Relaxed structures: amorphous SiO2/HfO2 with an oxide layer of 75% Y and 25% Zr

Each slab has the added oxide between SiO2 below and HfO2 above. Learned potentials melted, quenched and relaxed it. DFT then relaxed only its middle, for up to 12 steps.

A slab (Hf24O109Si24Y6Zr2), relaxed in r2SCAN:
165
Lattice="10.5 0 0 0 10.5 0 0 0 29" pbc="T T F"
O 4.016 4.548 5.238
O 9.2 5.596 5.31
O 5.059 8.904 5.319
O 6.581 5.103 5.444
O 1.372 5.433 5.357
O 3.246 7.139 5.418
O 7.426 7.683 5.483
O 5.934 2.507 5.602
O 7.062 10.428 5.556
O 8.515 2.015 5.705
O 2.529 9.743 5.696
Si 2.9 5.617 5.825
O 0.161 3.307 5.878
Si 5.436 4.038 5.91
Si 7.759 6.128 5.892
O 0.315 0.647 6.008
Si 0.003 4.905 6.031
Si 3.629 8.592 5.989
Si 6.535 8.962 5.985
Si 7.073 1.446 6.136
Si 9.963 1.967 6.408
Si 1.467 10.311 6.781
O 5.168 4.098 7.525
O 2.956 5.472 7.451
O 7.894 6.068 7.503
O 0.84 8.974 7.5
O 10.377 5.223 7.63
O 3.792 8.636 7.625
O 6.391 8.9 7.624
O 7.075 1.338 7.754
O 2.117 0.875 7.855
O 9.82 1.981 8.028
O 5.305 6.587 7.984
Si 4.356 5.309 8.249
O 4.625 1.343 8.334
Si 5.158 8.145 8.367
Si 9.157 5.873 8.483
O 9.691 7.379 8.946
Si 10.493 8.799 8.918
Si 3.142 1.285 9.036
Si 6.089 1.358 9
O 9.47 10.089 9.051
Si 9.772 1.18 9.388
O 2.892 2.736 9.738
O 8.813 4.935 9.76
O 4.089 5.078 9.805
O 6.073 2.715 9.859
O 6.516 0.167 10.016
O 5.074 8.247 9.953
O 3.094 0.178 10.232
O 1.073 8.854 10.159
O 8.746 2.22 10.282
O 0.535 1.164 10.358
Si 3.414 3.913 10.722
Si 8.671 3.796 10.9
Si 2.114 9.691 11.074
Si 6.024 2.887 11.467
Si 4.801 8.309 11.533
Si 6.866 0.104 11.619
O 7.251 3.906 11.711
O 2.349 4.613 11.687
O 4.558 3.454 11.807
O 3.225 8.662 11.752
O 8.39 0.051 12.058
O 9.781 3.761 12.077
O 6.03 9.25 12.13
O 6.194 1.469 12.234
Y 10.011 1.485 12.213
O 4.968 6.958 12.419
O 1.406 10.314 12.429
Zr 3.026 5.962 13.047
O 8.307 6.548 13.015
O 1.28 6.569 13.354
Y 9.996 5.471 13.733
Hf 6.786 7.489 13.728
Si 1.357 10.452 14.092
O 0.044 0.913 14.213
O 3.491 4.928 14.601
O 2.661 0.67 14.689
O 5.164 8.68 14.748
O 7.842 8.783 14.844
O 1.02 9.152 14.99
O 5.041 2.676 15.193
O 0.57 3.68 15.156
O 6.445 6.189 15.188
Y 2.9 2.902 15.309
O 8.425 3.665 15.48
Y 9.333 10.261 15.658
O 9.745 6.371 15.838
O 7.357 0.644 15.946
Y 3.358 9.203 15.924
Zr 6.622 2.534 16.16
Si 9.883 3.302 16.169
O 2.536 7.002 16.159
Hf 6.383 9.26 16.271
Y 4.469 5.947 16.575
Hf 7.899 5.865 16.624
O 9.892 1.781 16.806
Hf 0.737 7.509 16.833
O 4.807 0.163 16.963
O 6.373 4.456 17.091
O 7.319 7.598 17.246
O 4.883 8.01 17.235
O 9.841 9.016 17.341
O 2.883 3.448 17.388
O 2.026 9.118 17.631
O 9.796 4.057 17.651
O 6.327 2.267 18.233
O 6.743 9.665 18.325
O 0.293 6.575 18.535
Hf 5.495 0.562 18.782
O 7.922 5.693 18.769
O 5.225 5.946 18.824
Hf 9.875 2.142 18.889
Hf 6.04 7.777 18.992
O 1.158 1.191 19.093
O 8.772 0.622 19.166
Hf 2.652 2.845 19.199
Hf 6.298 4.22 19.159
O 3.623 1.073 19.276
Hf 9.412 9.305 19.273
Hf 9.734 5.193 19.411
Hf 2.443 9.908 19.354
O 4.411 8.97 19.748
O 8.235 3.418 19.814
O 0.735 3.622 19.799
O 4.461 3.493 19.853
O 7.923 8.21 19.94
O 0.787 8.917 19.936
O 2.648 4.796 21.489
O 6.15 4.797 21.488
O 9.648 4.796 21.488
O 2.647 10.048 21.501
O 6.149 10.047 21.498
O 9.646 10.047 21.503
O 2.648 2.267 21.688
O 6.145 2.268 21.689
O 9.646 2.268 21.689
O 2.648 7.522 21.693
O 6.146 7.52 21.692
O 9.648 7.521 21.693
Hf 0.898 3.382 21.97
Hf 4.397 3.381 21.972
Hf 7.896 3.383 21.971
Hf 0.898 8.635 21.985
Hf 4.398 8.633 21.983
Hf 7.897 8.634 21.984
Hf 2.647 0.798 23.083
Hf 6.147 0.796 23.082
Hf 9.646 0.8 23.084
Hf 2.647 6.043 23.075
Hf 6.146 6.043 23.075
Hf 9.646 6.042 23.075
O 0.897 4.747 23.445
O 4.398 4.747 23.445
O 7.9 4.748 23.445
O 0.897 1.944 23.5
O 4.395 1.942 23.503
O 7.895 1.944 23.501
O 0.897 7.188 23.504
O 4.396 7.188 23.505
O 7.895 7.188 23.504
O 0.898 10.002 23.46
O 4.401 9.999 23.457
O 7.895 10.001 23.459

A slab (Hf24O109Si24Y6Zr2), relaxed in r2SCAN:
165
Lattice="10.5 0 0 0 10.5 0 0 0 29" pbc="T T F"
O 6.726 3.791 5.008
O 4.233 2.712 5.078
O 1.91 1.123 5.468
O 9.252 4.657 5.504
Si 5.255 3.833 5.693
O 4.84 5.424 5.672
O 0.233 6.815 5.822
O 0.331 9.541 5.843
Si 3.357 1.663 5.995
Si 7.985 3.82 6.036
O 4.16 0.255 6.222
O 8.543 8.26 6.297
O 8.288 2.269 6.355
Si 10.364 5.351 6.46
Si 10.164 8.204 6.456
Si 1.011 0.326 6.569
O 1.026 4.237 6.603
O 6.202 9.382 6.696
O 4.175 7.852 6.828
Si 4.406 6.244 7.038
Si 4.647 9.438 7.075
O 10.489 1.35 7.275
O 2.946 2.609 7.276
O 5.408 3.419 7.29
Si 7.622 9.087 7.35
O 7.623 4.59 7.426
O 3.037 5.492 7.429
Si 8.918 1.454 7.593
Si 2.288 4.052 7.604
O 8.337 10.475 7.687
O 1.908 10.267 7.793
O 9.9 5.67 7.992
O 10.433 8.205 8.071
O 5.475 5.844 8.246
Si 6.268 4.406 8.279
O 4.267 9.809 8.616
O 7.386 8.302 8.735
O 8.599 2.178 8.991
Si 10.288 6.881 8.998
O 1.82 3.988 9.145
Si 2.795 10.278 9.174
O 1.168 6.533 9.733
O 6.614 3.843 9.76
O 3.246 1.207 9.867
O 9.117 7.005 10.135
Si 8.087 8.306 10.203
Si 7.727 2.615 10.301
Si 1.633 5.093 10.306
O 1.956 9.504 10.277
O 8.759 9.629 10.785
O 3.051 5.346 11.023
O 7.064 1.449 11.121
O 10.309 1.885 11.231
O 8.542 3.722 11.264
O 0.5 4.561 11.315
O 6.956 7.862 11.262
Si 3.614 1.474 11.412
O 4.171 3.003 11.517
Y 0.363 10.367 11.46
Y 7.223 5.678 11.636
Si 10.083 3.302 11.873
Si 3.938 4.479 12.085
O 4.631 0.44 12.213
O 5.224 5.428 12.332
Y 6.732 10.024 12.267
O 2.314 1.266 12.387
O 1.458 6.951 13.342
O 0.047 9.284 13.267
O 10.192 3.487 13.445
O 3.108 4.635 13.482
O 8.172 5.814 13.513
Y 3.763 7.05 13.618
O 5.537 8.361 13.554
O 2.657 9.127 13.774
Hf 3.381 0.543 14.019
Si 1.171 8.432 13.984
Y 10.492 5.451 14.192
O 7.54 9.915 14.355
O 4.386 2.27 14.453
O 6.691 4.102 15.026
Si 7.573 5.435 15.017
Zr 2.68 3.528 15.148
O 1.977 1.529 15.241
O 4.766 10.205 15.341
Zr 6.114 8.553 15.407
O 6.74 6.694 15.605
O 0.952 8.1 15.574
Si 8.218 0.091 15.724
O 9.733 0.605 15.743
O 1.294 4.752 15.732
O 8.97 5.256 15.828
O 3.951 7.461 15.758
Hf 5.732 2.638 15.999
O 7.184 1.283 16.075
O 4.071 4.131 16.386
O 8.053 9.212 16.686
Hf 0.859 0.921 16.842
O 2.72 9.849 16.797
Si 4.254 10.462 16.908
Hf 2.399 7.802 16.961
O 4.35 1.515 17.139
O 0.392 2.725 17.669
O 5.327 9.549 17.729
Y 9.687 4.755 17.828
O 6.015 3.399 17.92
O 0.373 6.848 17.904
O 0.093 9.807 17.971
Hf 9.227 8.255 18.168
O 2.967 6.096 18.267
O 8.198 6.468 18.306
Hf 4.259 4.51 18.366
O 2.058 1 18.653
O 7.681 0.935 19.023
O 2.416 8.412 19.027
O 8.448 3.87 19.33
O 3.095 3.432 19.357
Hf 1.261 2.734 19.532
Hf 6.964 2.682 19.539
Hf 6.351 10.057 19.508
Hf 1.459 6.611 19.596
O 7.881 8.604 19.577
Hf 1.249 9.966 19.624
Hf 6.81 6.724 19.747
O 0.543 4.754 19.841
O 5.543 5.071 19.908
O 5.449 8.115 20.099
O 0.068 8.167 20.102
O 0.141 1.177 20.22
O 5.388 1.193 20.165
O 1.385 2.97 21.744
O 6.635 2.972 21.743
O 1.382 6.46 21.745
O 6.634 6.463 21.745
O 1.381 9.961 21.741
O 6.63 9.966 21.74
O 4.107 2.963 21.944
O 9.356 2.964 21.938
O 4.105 6.46 21.944
O 9.355 6.463 21.941
O 4.102 9.958 21.938
O 9.354 9.964 21.932
Hf 5.216 1.21 22.225
Hf 10.468 1.214 22.224
Hf 5.221 4.712 22.231
Hf 10.471 4.713 22.228
Hf 5.216 8.21 22.227
Hf 10.468 8.213 22.224
Hf 2.632 2.96 23.331
Hf 7.883 2.962 23.328
Hf 2.631 6.458 23.333
Hf 7.883 6.463 23.33
Hf 2.63 9.957 23.328
Hf 7.882 9.963 23.323
O 1.334 1.214 23.697
O 6.585 1.216 23.697
O 9.027 1.21 23.748
O 1.338 4.713 23.706
O 6.589 4.716 23.707
O 1.334 8.21 23.7
O 6.586 8.217 23.698
O 9.027 8.216 23.749
O 3.775 1.205 23.751
O 3.78 4.708 23.757
O 9.03 4.711 23.751
O 3.776 8.21 23.755

A slab (Hf24O109Si24Y6Zr2), relaxed in r2SCAN:
165
Lattice="10.5 0 0 0 10.5 0 0 0 30" pbc="T T F"
O 2.177 1.953 5.316
O 4.917 3.121 5.578
O 10.025 1.533 5.734
O 7.594 2.522 5.83
O 1.139 9.95 5.836
O 7.888 10.375 5.963
Si 1.027 1.058 6.095
Si 3.613 2.255 6.089
O 4.228 0.771 6.263
Si 8.544 1.323 6.379
Si 6.32 3.353 6.415
O 6.665 4.953 6.423
O 7.317 7.693 6.36
O 0.892 7.412 6.575
O 9.104 5.886 6.696
O 3.289 8.769 6.714
O 0.946 4.78 6.917
Si 1.653 8.799 6.883
Si 7.544 6.204 7.003
Si 7.343 9.203 6.963
Si 0.102 6.146 7.225
Si 4.272 9.977 7.233
O 3.107 3.1 7.389
O 5.803 9.532 7.355
O 1.308 1.248 7.7
O 6.145 2.661 7.894
Si 2.081 4.221 7.925
O 8.712 1.345 8.024
O 8.376 9.32 8.243
O 3.034 5.487 8.28
O 1.35 9.315 8.425
O 3.615 0.023 8.618
O 7.179 6.339 8.582
Si 2.012 0.276 8.811
O 10.498 6.438 8.804
Si 8.544 0.18 9.147
O 1.164 4.048 9.296
Si 6.474 2.392 9.431
O 5.31 5.075 9.445
O 7.124 0.923 9.739
Si 3.844 5.645 9.687
O 7.379 3.712 9.832
Si 6.855 5.274 9.766
Si 0.415 5.354 10.016
O 5.043 2.409 10.195
O 1.927 0.684 10.357
O 9.418 0.044 10.483
O 3.831 7.022 10.471
O 3.388 4.503 10.879
O 9.623 4.777 10.863
O 1.276 6.078 11.125
O 7.331 5.959 11.168
O 4.38 10.316 11.342
Si 4.284 3.208 11.37
Si 2.963 0.596 11.62
O 7.324 9.822 11.909
Si 8.768 0.126 12.016
O 3.245 2.145 12.048
Si 8.582 5.324 11.982
Si 5.762 10.238 12.245
Y 2.953 6.422 12.299
O 5.36 3.838 12.38
O 8.547 1.605 12.627
O 2.114 10.326 12.788
O 5.846 1.192 12.893
O 9.927 9.893 12.947
O 8.074 4.176 13.026
O 9.332 6.37 12.996
O 5.339 9.055 13.261
Zr 6.558 2.819 13.623
O 1.35 7.149 13.7
Si 0.776 10.403 13.722
Y 9.672 2.909 14.028
O 4.794 6.582 13.95
Si 0.044 6.287 14.07
O 0.565 1.398 14.304
O 0.475 4.713 14.446
Si 5.131 8.056 14.45
O 5.225 3.552 15.002
O 1.065 9.698 15.168
O 8.029 2.396 15.35
O 5.372 0.757 15.427
O 10.063 6.895 15.525
O 3.922 8.558 15.477
O 6.338 8.15 15.601
O 2.549 2.489 15.724
O 2.713 5.847 15.671
Y 4.881 5.535 15.942
Y 1.797 7.8 15.887
Hf 1.723 4.242 16.204
Hf 4.523 2.278 16.355
O 6.991 5.367 16.518
Y 8.162 7.145 16.541
Y 1.206 0.946 16.618
Zr 5.199 9.787 16.657
O 0.139 3.132 16.955
Hf 8.049 1.868 17.268
O 3.678 4.004 17.265
O 3.6 0.487 17.401
O 9.683 0.569 17.438
O 6.197 2.836 17.481
O 6.829 0.214 17.56
O 1.498 7.89 18.001
O 1.453 5.088 18.199
O 5.158 6.182 18.252
O 8.437 6.201 18.422
O 8.479 3.48 18.546
Hf 6.727 4.647 18.46
O 5.024 9.042 18.654
O 1.397 0.064 18.832
O 8.377 8.956 18.771
Hf 10.447 3.897 18.927
Hf 3.219 4.016 19.188
Hf 9.975 10.201 19.308
O 1.583 2.74 19.421
Hf 3.293 10.204 19.407
Hf 6.703 10.182 19.546
O 5.093 3.706 19.64
O 8.388 1.03 19.651
Hf 1.435 7.081 19.745
O 4.961 0.882 19.806
Hf 4.975 7.237 19.934
Hf 8.466 7.296 20.046
O 10.329 5.606 20.197
O 3.16 5.73 20.232
O 3.141 8.298 20.172
O 10.337 8.297 20.209
O 6.779 5.743 20.285
O 6.657 8.322 20.466
O 10.171 3.15 21.008
O 3.236 3.129 21.221
O 6.866 3.114 21.229
O 2.91 0.557 21.284
O 10.316 0.595 21.315
O 6.796 0.599 21.439
Hf 5.109 2.217 21.418
Hf 1.47 2.139 21.601
Hf 8.491 2.057 21.592
O 1.478 6.594 22.007
O 4.98 6.593 22.001
O 8.492 6.59 22.006
Hf 3.25 5.059 22.204
Hf 6.754 5.057 22.203
Hf 10.25 5.056 22.205
O 1.499 4.071 22.702
O 5 4.073 22.701
O 8.498 4.066 22.711
O 1.483 9.164 22.683
O 4.988 9.165 22.672
O 8.483 9.16 22.686
Hf 3.23 10.265 23.221
Hf 6.731 10.264 23.232
Hf 10.229 10.262 23.231
O 1.488 1.101 23.386
O 4.987 1.1 23.388
O 8.489 1.097 23.404
Hf 1.485 7.496 23.812
Hf 4.986 7.501 23.807
Hf 8.489 7.493 23.814
O 3.239 6.246 23.945
O 6.739 6.248 23.942
O 10.24 6.242 23.951
O 3.241 8.687 24.524
O 6.729 8.685 24.532
O 10.235 8.682 24.532

A slab (Hf24O109Si24Y6Zr2), relaxed in r2SCAN:
165
Lattice="10.5 0 0 0 10.5 0 0 0 29" pbc="T T F"
O 7.251 0.693 5.18
O 0.292 7.362 5.211
O 4.544 0.043 5.264
O 1.915 9.595 5.336
O 9.718 9.804 5.296
O 3.735 7.748 5.405
O 0.119 4.393 5.629
O 5.562 2.706 5.654
Si 5.759 1.071 5.817
Si 0.486 8.895 5.78
Si 3.477 9.357 5.786
Si 8.717 0.44 5.912
O 9.642 1.796 5.91
O 4.323 5.068 5.91
Si 0.344 5.976 6.107
Si 3.5 6.407 6.367
Si 5.507 4.121 6.526
Si 10.071 3.192 6.623
O 1.92 6.02 6.585
O 6.832 5.11 6.657
O 9.479 6.137 7.037
O 5.866 0.78 7.413
O 8.721 3.647 7.388
O 0.529 8.757 7.415
O 3.595 9.379 7.414
O 8.28 10.356 7.383
Si 8.234 5.179 7.524
O 0.654 3.058 7.839
O 4.152 6.838 7.794
O 6.113 8.684 7.8
O 5.189 3.599 8.034
Si 6.819 10.139 8.067
Si 4.563 8.34 8.218
O 2.955 2.018 8.268
O 0.574 0.648 8.411
Si 1.412 1.973 8.721
Si 0.458 9.596 8.787
Si 4.217 2.724 9.058
O 8.054 5.603 9.076
O 9.56 9.263 9.525
O 4.484 9.016 9.716
O 6.74 10.341 9.669
O 1.641 9.21 9.809
O 4.77 1.425 9.922
O 3.633 3.806 10.075
O 1.229 2.271 10.32
Si 5.222 10.398 10.293
Si 7.888 5.982 10.637
O 6.262 5.915 10.858
O 1.972 6.84 10.939
O 8.323 7.511 11.008
Si 9.219 8.862 11.055
Si 1.64 8.378 11.218
Y 2.547 4.919 11.42
O 8.704 4.955 11.633
O 8.454 10.136 11.716
O 0.123 8.581 11.829
Si 0.801 2.061 11.856
O 5.101 10.185 11.892
O 9.661 2.067 12.024
O 2.716 9.045 12.213
Si 5.496 6.155 12.259
O 4.879 7.599 12.432
Si 8.484 1 12.586
O 1.118 3.553 12.576
O 4.433 4.963 12.6
O 7.221 2.002 12.718
Si 4.235 9.067 12.742
O 1.536 1.051 12.807
Zr 9.674 4.279 13.269
O 6.708 5.839 13.298
O 0.339 5.861 13.508
Y 5.786 3.306 13.65
O 8.889 0.496 14.058
O 4.269 2.065 14.304
O 4.371 9.42 14.299
Y 2.103 2.216 14.554
O 2.104 7.565 14.681
Si 7.168 5.982 14.835
O 8.572 5.139 14.872
Si 0.911 6.543 14.861
O 9.962 2.902 14.969
O 7.315 7.48 15.32
Y 5.328 0.352 15.487
O 6.056 5 15.541
O 6.723 2.359 15.636
Zr 8.617 1.49 15.734
O 1.298 5.264 15.837
O 10.268 7.356 15.791
O 2.339 0.624 16.008
O 7.364 10.151 16.106
Y 1.751 8.995 16.201
Hf 8.576 8.59 16.442
O 10.117 10.094 16.375
O 2.857 3.24 16.511
Y 9.724 5.128 16.943
Hf 6.198 3.822 17.173
O 8.12 3.764 17.516
Hf 2.63 4.983 17.497
O 4.343 10.358 17.479
Hf 3.013 1.562 17.652
O 8.368 6.736 17.691
O 2.214 7.041 17.656
O 8.711 1.378 17.833
O 4.967 2.354 17.86
O 4.732 5.372 17.923
O 1.113 1.735 18.31
Hf 10.233 0.107 18.383
O 0.91 4.629 18.385
O 8.823 9.136 18.506
O 1.276 9.335 18.483
O 6.199 8.421 19.011
O 3.006 3.467 19.229
Hf 4.88 6.814 19.346
Hf 4.958 9.979 19.323
Hf 8.202 2.486 19.411
O 6.506 3.624 19.41
Hf 8.237 7.483 19.478
Hf 1.666 7.639 19.46
O 3.624 8.493 19.617
O 3.517 0.994 19.846
Hf 0.966 3.129 19.766
O 9.631 3.718 19.783
Hf 4.804 2.779 19.878
O 10.179 6.968 19.94
O 6.354 1.021 19.989
O 3.036 6.097 20.022
O 9.939 1.146 20.099
O 6.639 6.212 20.062
O 1.318 4.588 21.622
O 4.818 4.586 21.62
O 8.315 4.589 21.623
O 1.319 9.839 21.619
O 4.816 9.835 21.621
O 8.315 9.838 21.618
O 1.318 1.865 21.815
O 4.817 1.862 21.815
O 8.316 1.865 21.814
O 1.316 7.114 21.813
O 4.817 7.111 21.815
O 8.316 7.113 21.814
Hf 3.066 0.748 22.106
Hf 6.566 0.748 22.105
Hf 10.067 0.751 22.102
Hf 3.066 5.997 22.103
Hf 6.566 5.997 22.106
Hf 10.066 5.999 22.106
Hf 1.318 3.334 23.206
Hf 4.818 3.333 23.204
Hf 8.317 3.333 23.206
Hf 1.318 8.584 23.202
Hf 4.817 8.581 23.204
Hf 8.317 8.584 23.202
O 3.067 2.184 23.633
O 6.568 2.184 23.631
O 10.067 2.186 23.63
O 3.068 4.625 23.577
O 6.564 4.624 23.578
O 10.067 4.627 23.579
O 3.066 7.433 23.628
O 6.567 7.434 23.631
O 10.067 7.437 23.63
O 3.066 9.874 23.578
O 6.567 9.875 23.577
O 10.066 9.877 23.572

A slab (Hf24O109Si24Y6Zr2), relaxed in r2SCAN:
165
Lattice="10.5 0 0 0 10.5 0 0 0 29" pbc="T T F"
O 6.674 5.241 5.231
O 9.338 4.465 5.372
O 5.724 2.921 5.476
O 8.583 6.984 5.461
O 5.652 0.36 5.605
O 0.932 2.723 5.748
O 3.814 4.537 5.686
O 0.122 8.522 5.703
O 7.84 9.416 5.699
O 1.144 0.239 5.946
Si 5.435 4.437 5.93
Si 8.158 5.497 5.861
O 5.369 8.294 5.851
O 3.397 1.702 6.039
O 3.029 6.829 6.067
Si 9.041 8.372 6.117
Si 5.002 1.686 6.221
Si 0.051 3.935 6.326
Si 6.322 9.556 6.265
Si 1.845 1.586 6.448
O 1.177 5.092 6.548
Si 1.333 9.261 6.55
Si 2.759 5.348 6.649
O 2.973 9.179 6.593
Si 4.019 7.942 6.683
O 5.596 4.886 7.492
O 8.157 5.403 7.488
O 9.838 3.473 7.72
O 8.956 8.503 7.739
O 5.412 1.902 7.767
O 6.14 9.698 7.883
O 1.737 1.59 8.068
O 4.577 7.365 8.12
O 0.969 8.95 8.106
O 3.217 5.222 8.232
Si 8.679 4.283 8.539
Si 4.744 5.787 8.545
O 9.903 0.354 8.801
Si 9.995 9.21 8.751
O 7.448 3.324 8.997
Si 6.22 2.282 9.139
Si 0.783 1.141 9.357
Si 6.415 9.828 9.492
O 6.8 0.887 9.717
O 9.187 5.166 9.758
O 5.264 5.715 10.043
O 7.633 8.843 10.018
O 0.419 2.41 10.306
O 5.333 3.075 10.253
O 10.143 8.586 10.293
O 1.506 10.458 10.267
O 5.134 9.489 10.44
O 2.309 7.778 10.56
Si 1.318 8.947 10.883
Si 5.627 4.449 11.099
Si 8.681 5.246 11.293
Si 8.633 8.423 11.254
O 7.201 4.623 11.487
O 8.66 6.847 11.654
Si 0.03 2.854 11.866
O 9.765 4.31 12.032
Y 3.659 6.662 11.977
Si 5.114 9.438 12.088
O 4.663 4.768 12.297
O 8.643 9.466 12.399
O 9.602 1.721 12.483
O 1.008 9.003 12.471
O 5.422 7.931 12.601
O 5.982 0.11 12.725
O 3.947 2.135 12.744
O 1.405 3.135 12.695
O 3.575 9.511 12.741
O 1.767 0.728 13.386
Si 2.508 2.174 13.427
Si 2.113 9.678 13.46
O 2.876 7.028 13.845
Hf 8.925 0.451 13.885
Zr 5.445 1.631 14.002
O 7.434 1.519 14.64
Y 4.563 8.323 14.917
O 2.627 2.58 14.988
O 2.051 9.105 14.983
O 9.289 9.263 14.984
O 4.453 0.549 15.209
O 10.234 1.172 15.24
O 0.921 5.244 15.256
O 6.569 8.996 15.458
O 5.407 3.203 15.617
O 7.032 6.11 15.609
Hf 1.951 6.739 15.64
Y 0.506 3.228 15.816
Hf 8.176 7.786 15.787
O 4.043 6.202 15.933
Y 0.459 9.936 16.377
Hf 5.576 5.101 16.495
O 0.024 7.607 16.534
Hf 3.746 2.048 16.728
Y 7.395 2.269 16.805
O 9.254 3.378 17.044
O 4.377 8.696 17.076
O 2.482 0.523 17.349
O 2.014 3.193 17.346
Hf 6.105 9.758 17.431
O 7.665 8.305 17.542
O 8.048 0.343 17.617
O 5.437 1.157 17.572
O 2.253 7.068 17.742
O 6.78 4.031 18.017
O 4.282 3.819 18.095
O 5.582 6.297 18.389
O 9.04 6.479 18.526
Zr 0.337 7.263 18.55
O 0.369 9.391 18.648
Hf 3.962 7.679 18.807
O 0.271 1.421 18.889
Y 9.109 4.213 19.002
Hf 2.36 4.011 19.08
O 0.715 5.156 19.096
Hf 1.929 0.372 19.225
O 5.74 8.78 19.196
Hf 9.117 0.438 19.315
Hf 7.35 7.457 19.328
Hf 5.559 4.587 19.548
O 2.787 2.149 19.833
O 8.281 2.178 19.822
O 3.523 5.608 19.803
O 2.902 9.1 19.783
O 8.387 9.09 19.919
O 7.368 5.532 20.04
O 4.458 0.386 21.475
O 9.71 0.394 21.479
O 4.452 3.889 21.47
O 9.703 3.903 21.476
O 4.46 7.384 21.477
O 9.711 7.408 21.486
O 1.929 0.392 21.671
O 7.179 0.393 21.675
O 1.923 3.892 21.663
O 7.176 3.898 21.669
O 1.93 7.395 21.674
O 7.181 7.397 21.681
Hf 3.039 2.143 21.951
Hf 8.289 2.147 21.956
Hf 3.043 5.641 21.953
Hf 8.293 5.647 21.965
Hf 3.045 9.143 21.958
Hf 8.297 9.147 21.97
Hf 0.456 0.396 23.064
Hf 5.705 0.391 23.062
Hf 0.455 3.896 23.059
Hf 5.701 3.891 23.058
Hf 0.461 7.397 23.069
Hf 5.706 7.39 23.066
O 4.404 2.142 23.428
O 9.655 2.155 23.43
O 4.408 5.635 23.431
O 9.662 5.651 23.439
O 4.409 9.139 23.436
O 1.599 2.147 23.481
O 6.846 2.144 23.481
O 1.605 5.642 23.48
O 6.851 5.64 23.49
O 1.604 9.147 23.486
O 6.851 9.144 23.492
O 9.661 9.155 23.45

A slab (Hf24O109Si24Y6Zr2), relaxed in r2SCAN:
165
Lattice="10.5 0 0 0 10.5 0 0 0 29" pbc="T T F"
O 9.456 5.36 5.137
O 4.896 7.964 5.133
O 6.75 5.894 5.159
O 4.37 0.25 5.433
O 0.571 7.324 5.433
O 1.628 4.806 5.519
O 2.514 9.02 5.535
O 4.18 5.397 5.591
Si 5.356 6.507 5.752
O 6.089 2.103 5.9
O 3.513 2.834 5.878
Si 0.357 5.767 5.872
Si 4.083 9.208 5.857
O 0.042 10.028 5.887
Si 8.049 5.33 5.964
Si 1.043 8.726 6.094
Si 3.06 4.377 6.192
Si 4.574 1.642 6.251
O 7.927 3.803 6.472
O 8.487 1.21 6.669
Si 7.349 2.369 6.88
Si 9.803 0.37 7.091
O 8.207 6.273 7.284
O 5.62 6.753 7.335
O 4.476 9.098 7.438
O 0.142 5.611 7.493
O 1.114 8.47 7.686
O 0.369 1.413 7.796
O 2.906 4.525 7.815
O 4.504 1.344 7.856
O 9.441 9.755 8.22
Si 4.758 7.742 8.272
O 6.78 2.412 8.417
Si 9.351 6.058 8.398
O 3.315 7.041 8.438
Si 0.017 8.71 8.844
Si 5.6 1.504 9.009
Si 3.151 5.543 9.095
O 9.72 7.378 9.238
Si 0.501 1.884 9.371
O 6 0.02 9.479
O 8.657 5.062 9.457
O 10.49 3.393 9.621
O 5.457 8.034 9.676
O 2.044 1.741 9.93
O 4.515 5.149 9.96
O 0.866 9.201 10.11
O 3.513 9.721 10.246
O 5.095 2.235 10.325
O 1.998 5.711 10.258
Si 5.115 9.467 10.32
O 10.096 0.998 10.411
Si 9.189 3.942 10.47
O 8.16 2.67 10.708
Si 2.157 9.307 11.048
Si 8.904 1.401 11.447
O 7.971 0.078 11.526
Si 4.95 5.326 11.547
Si 2.208 1.656 11.552
Si 2.21 6.28 11.812
O 2.38 7.904 11.792
Si 5.118 2.35 11.913
O 5.924 6.51 11.946
O 5.533 9.546 11.868
O 1.86 0.093 12.049
O 9.393 4.468 11.965
O 1.157 2.615 12.244
O 5.57 3.894 12.201
O 3.617 1.959 12.281
O 3.559 5.555 12.345
Si 6.758 10.358 12.564
O 6.181 1.434 12.789
O 1.098 5.88 12.876
O 9.238 1.871 12.957
Hf 0.361 4.13 13.401
O 7.179 9.325 13.719
Y 7.573 3.555 13.802
Zr 6.123 7.42 13.796
Y 0.689 1.063 14.138
O 7.071 5.611 14.267
O 4.499 8.2 14.452
O 9.4 4.325 14.723
O 1.268 3.038 14.832
O 9.667 0.186 15.286
O 2.181 10.466 15.254
O 4.33 2.65 15.673
O 7.359 2.525 15.768
O 6.701 7.522 15.842
O 5.729 0.049 15.889
Y 8.628 6.038 15.895
O 9.416 7.977 15.934
Zr 3.872 9.546 15.904
Y 7.798 9.594 15.96
O 2.359 8.084 16.367
Y 0.537 9.302 16.431
Y 2.424 2.961 16.769
Hf 5.517 1.872 16.873
Hf 8.873 2.276 17.127
O 0.4 1.673 17.308
O 2.001 5.03 17.369
O 3.876 0.524 17.592
O 8.286 0.432 17.657
O 7.518 5.702 17.724
Hf 6.107 7.136 17.668
O 4.498 8.475 17.719
O 4.497 5.868 17.918
Hf 2.77 6.974 17.939
O 9.637 4.046 17.955
O 7.166 8.646 18.221
O 4.495 3.017 18.306
O 7.42 2.797 18.492
O 0.756 6.915 18.489
O 0.807 9.808 18.504
O 1.682 3.057 19.126
Hf 0.762 4.836 19.055
Hf 0.842 1.222 19.226
Hf 7.926 4.553 19.316
Hf 4.101 9.917 19.302
Hf 4.304 4.539 19.446
Hf 7.94 9.989 19.453
O 2.788 8.306 19.568
O 5.978 0.118 19.87
O 6.09 5.423 19.925
O 2.612 5.594 19.922
Hf 0.65 8.359 19.856
O 9.254 8.548 19.876
O 2.607 0.567 20.018
O 9.524 0.873 19.994
O 9.553 5.533 20.028
O 0.796 4.44 21.597
O 4.303 4.441 21.599
O 7.797 4.437 21.601
O 0.796 9.689 21.597
O 4.306 9.69 21.598
O 7.797 9.688 21.601
O 0.795 1.713 21.79
O 4.298 1.715 21.792
O 7.795 1.713 21.798
O 0.798 6.964 21.789
O 4.3 6.964 21.793
O 7.798 6.963 21.795
Hf 2.548 0.6 22.081
Hf 6.047 0.597 22.086
Hf 9.546 0.598 22.084
Hf 6.049 5.848 22.085
Hf 9.547 5.849 22.083
Hf 2.549 5.85 22.081
Hf 0.797 3.184 23.179
Hf 4.298 3.184 23.181
Hf 7.797 3.183 23.184
Hf 0.799 8.434 23.18
Hf 4.301 8.434 23.182
Hf 7.8 8.433 23.184
O 2.549 9.727 23.55
O 2.546 2.036 23.605
O 6.045 2.034 23.611
O 9.548 2.036 23.608
O 2.547 4.476 23.551
O 6.047 4.474 23.558
O 9.546 4.476 23.555
O 2.549 7.286 23.606
O 6.049 7.283 23.611
O 9.551 7.286 23.607
O 6.048 9.724 23.56
O 9.548 9.726 23.556
